Relaxed point defects in Pb2Ti3O8 (C2/m)

Each is one defect in a periodic cell, named by the atoms that it adds and removes. Nearby atoms may have rearranged, and its site needn't be the most stable one. Unless it was free, the lattice is the bulk crystal's, which may come from another functional.

One interstitial Na atom (NaO40Pb10Ti15, charge +1), loosely relaxed in HSE06:
66
Lattice="-7.8605 -2.9997 4.7954 2.5994 -2.9997 9.6758 -6.1068 8.9991 -0.0283" pbc="T T T"
O -1.322 1.309 0.582
O -5.736 3.019 1.899
O -5.747 6.007 2.266
Ti -0.937 1.545 2.428
Ti -6.992 4.561 2.436
Ti -7.003 7.437 2.384
O -2.166 2.999 2.626
O -8.25 5.991 2.553
O -2.155 -0.017 2.945
Pb -4.018 3.032 4.039
Pb -10.124 5.989 3.98
O -6.563 -1.659 4.289
O -6.583 1.673 4.272
O -6.601 4.378 4.296
O -0.519 -1.385 4.355
Ti -7.83 -3.008 4.845
Na -7.919 0.002 4.802
Ti -1.719 -0.015 4.83
Ti -7.941 3.024 4.799
O -9.204 4.377 5.346
O -3.153 -1.331 5.4
O -3.135 1.338 5.387
O -9.203 1.683 5.366
O -3.063 4.642 5.376
Pb -11.738 3.016 5.631
Pb -5.649 5.985 5.626
Pb -5.221 0.013 5.715
O -7.524 3.03 6.741
O -7.505 -3.025 6.761
O -1.39 -0.002 6.766
O -7.55 -0.008 7.04
O -7.522 6.005 7.038
Ti -8.762 1.439 7.245
Ti -2.646 1.621 7.245
Ti -8.738 4.505 7.246
Ti -2.68 -1.617 7.26
Ti -2.642 4.498 7.264
O -3.887 3.005 7.448
O -3.91 -2.998 7.471
O -3.907 0.006 7.75
O -10.014 3.015 7.733
O -3.868 5.98 7.752
Pb -0.144 -0.009 8.787
Pb -5.766 -3.013 8.901
Pb -5.76 3.015 8.871
O -8.373 -1.644 9.144
O -2.154 -1.331 9.128
O -2.141 1.334 9.118
O -8.333 1.641 9.117
O -8.328 4.357 9.113
Ti -9.63 2.989 9.644
Ti -3.579 0.015 9.688
O -4.775 -1.356 10.166
O -4.777 1.382 10.169
O -10.91 4.356 10.168
O -4.795 4.618 10.199
Pb -7.39 0.006 10.428
Pb -1.275 -3.028 10.482
O -9.242 2.979 11.557
O -9.252 -0.004 11.845
O -3.117 -2.997 11.906
Ti -4.397 -4.432 12.065
Ti -4.347 -1.547 12.094
O -5.598 -2.989 12.245
O -5.645 0.026 12.557
O -10.058 1.63 13.94

One interstitial Na atom (NaO40Pb10Ti15, atomic moments summing to 0.9 μB), relaxed in HSE06:
66
Lattice="-7.8605 -2.9997 4.7954 2.5994 -2.9997 9.6758 -6.1068 8.9991 -0.0283" pbc="T T T"
O -1.324 1.334 0.588
O -5.722 3.036 1.906
O -5.732 6.02 2.268
Ti -0.947 1.543 2.421
Ti -6.989 4.559 2.438
Ti -6.988 7.442 2.374
O -8.244 5.995 2.542
O -2.189 3.006 2.616
O -2.157 -0.023 2.942
Pb -4.024 3.03 4.043
Pb -10.131 5.982 3.958
O -6.531 -1.658 4.302
O -6.586 1.686 4.275
O -6.597 4.387 4.297
O -0.519 -1.389 4.351
Na -7.877 0.002 4.82
Ti -1.716 -0.02 4.832
Ti -7.939 3.018 4.786
Ti -13.931 5.995 4.791
O -9.197 1.67 5.349
O -9.212 4.374 5.328
O -3.175 -1.344 5.39
O -3.139 1.323 5.382
O -3.078 4.655 5.358
Pb -11.729 3.017 5.63
Pb -5.636 5.99 5.633
Pb -5.158 0.026 5.747
O -7.536 3.031 6.738
O -7.519 -3.007 6.774
O -1.391 -0.063 6.755
O -7.525 5.991 7.026
O -7.561 -0.004 7.063
Ti -8.78 1.439 7.247
Ti -8.758 4.501 7.232
Ti -2.67 -1.618 7.265
Ti -2.635 1.655 7.251
Ti -2.637 4.454 7.256
O -3.921 -2.999 7.468
O -3.958 2.917 7.471
O -10.024 3.023 7.713
O -3.897 -0.043 7.766
O -3.908 6.085 7.788
Pb -0.133 -0.011 8.763
Pb -5.761 -2.987 8.894
Pb -5.766 3.006 8.885
O -2.132 -1.348 9.136
O -2.121 1.322 9.122
O -8.372 1.645 9.113
O -8.361 4.376 9.097
O -8.39 -1.643 9.156
Ti -3.556 0.017 9.701
Ti -9.656 3.01 9.652
O -4.748 -1.36 10.173
O -4.746 1.392 10.163
O -10.96 4.367 10.161
O -4.781 4.62 10.193
Pb -7.383 0.011 10.399
Pb -1.28 -3.053 10.483
O -9.225 3.088 11.52
O -9.173 -0.082 11.817
O -3.101 -2.98 11.914
Ti -4.402 -4.482 12.078
Ti -4.333 -1.58 12.095
O -5.597 -2.963 12.258
O -5.647 0.061 12.552
O -10.062 1.639 13.961
